Relaxed structures: P-3m1 HfSe2(0001) on Pmc21 ScAlN2(110) [wurtzite (10-10)]

8 cells of HfSe2(0001) on 3 of ScAlN2(110), with [1-100] along [1-10]; the film is strained by +4.3% and −1.5% in the plane and −1.0% along its normal. The learned potential PET-MAD placed the film on the substrate, for up to three pairs of terminations. DFT then relaxed up to 6 Å on each side of the interface, with the rest of the substrate held and the rest of the film rigid, and the same atoms of each slab alone.

The strained slab of P-3m1 HfSe2(0001) alone (32 Hf and 64 Se atoms), relaxed in r2SCAN+rVV10:
96
Lattice="0 6.7844 0 -14.8017 0 0 0 0 34.56" pbc="T T F"
Se -11.634 0.955 6.527
Se -7.933 0.955 6.527
Se -4.233 0.955 6.527
Se -0.533 0.954 6.528
Se -13.485 4.347 6.527
Se -9.784 4.347 6.527
Se -6.083 4.347 6.527
Se -2.383 4.347 6.527
Hf -11.634 3.189 8.06
Hf -7.934 3.189 8.061
Hf -4.234 3.188 8.061
Hf -0.533 3.188 8.062
Hf -13.485 6.58 8.062
Hf -9.784 6.582 8.061
Hf -6.084 6.581 8.062
Hf -2.383 6.58 8.062
Se -13.484 2.038 9.596
Se -9.784 2.038 9.596
Se -6.084 2.038 9.596
Se -2.383 2.038 9.596
Se -11.633 5.43 9.596
Se -7.934 5.43 9.596
Se -4.233 5.43 9.596
Se -0.533 5.429 9.596
Se -11.63 0.885 12.694
Se -7.93 0.885 12.694
Se -4.229 0.885 12.694
Se -0.529 0.885 12.694
Se -13.48 4.277 12.694
Se -9.78 4.277 12.694
Se -6.08 4.277 12.694
Se -2.379 4.277 12.694
Hf -11.631 3.123 14.224
Hf -7.93 3.123 14.224
Hf -4.23 3.123 14.224
Hf -0.529 3.123 14.224
Hf -13.481 6.516 14.224
Hf -9.781 6.516 14.224
Hf -6.08 6.516 14.224
Hf -2.38 6.516 14.224
Se -13.48 1.972 15.754
Se -9.78 1.972 15.754
Se -6.08 1.972 15.754
Se -2.379 1.972 15.754
Se -11.63 5.364 15.754
Se -7.93 5.364 15.754
Se -4.229 5.364 15.754
Se -0.529 5.364 15.754
Se -11.63 0.885 18.82
Se -7.93 0.885 18.82
Se -4.229 0.885 18.82
Se -0.529 0.885 18.82
Se -13.48 4.277 18.82
Se -9.78 4.277 18.82
Se -6.08 4.277 18.82
Se -2.379 4.277 18.82
Hf -11.631 3.123 20.35
Hf -7.93 3.123 20.35
Hf -4.23 3.123 20.35
Hf -0.529 3.123 20.35
Hf -13.481 6.516 20.35
Hf -9.781 6.516 20.35
Hf -6.08 6.516 20.35
Hf -2.38 6.516 20.35
Se -13.48 1.972 21.879
Se -9.78 1.972 21.879
Se -6.08 1.972 21.879
Se -2.379 1.972 21.879
Se -11.63 5.364 21.879
Se -7.93 5.364 21.879
Se -4.229 5.364 21.879
Se -0.529 5.364 21.879
Se -11.633 0.83 24.968
Se -7.933 0.83 24.968
Se -4.233 0.83 24.968
Se -0.532 0.83 24.968
Se -13.484 4.223 24.968
Se -9.783 4.223 24.968
Se -6.083 4.223 24.968
Se -2.382 4.223 24.968
Hf -11.636 3.071 26.497
Hf -7.936 3.071 26.497
Hf -4.236 3.071 26.497
Hf -0.535 3.071 26.497
Hf -13.487 6.463 26.497
Hf -9.786 6.463 26.497
Hf -6.086 6.463 26.497
Hf -2.385 6.463 26.497
Se -13.482 1.903 28.025
Se -9.781 1.903 28.025
Se -6.081 1.903 28.025
Se -2.38 1.903 28.025
Se -11.631 5.296 28.025
Se -7.931 5.296 28.025
Se -4.231 5.296 28.025
Se -0.53 5.296 28.025
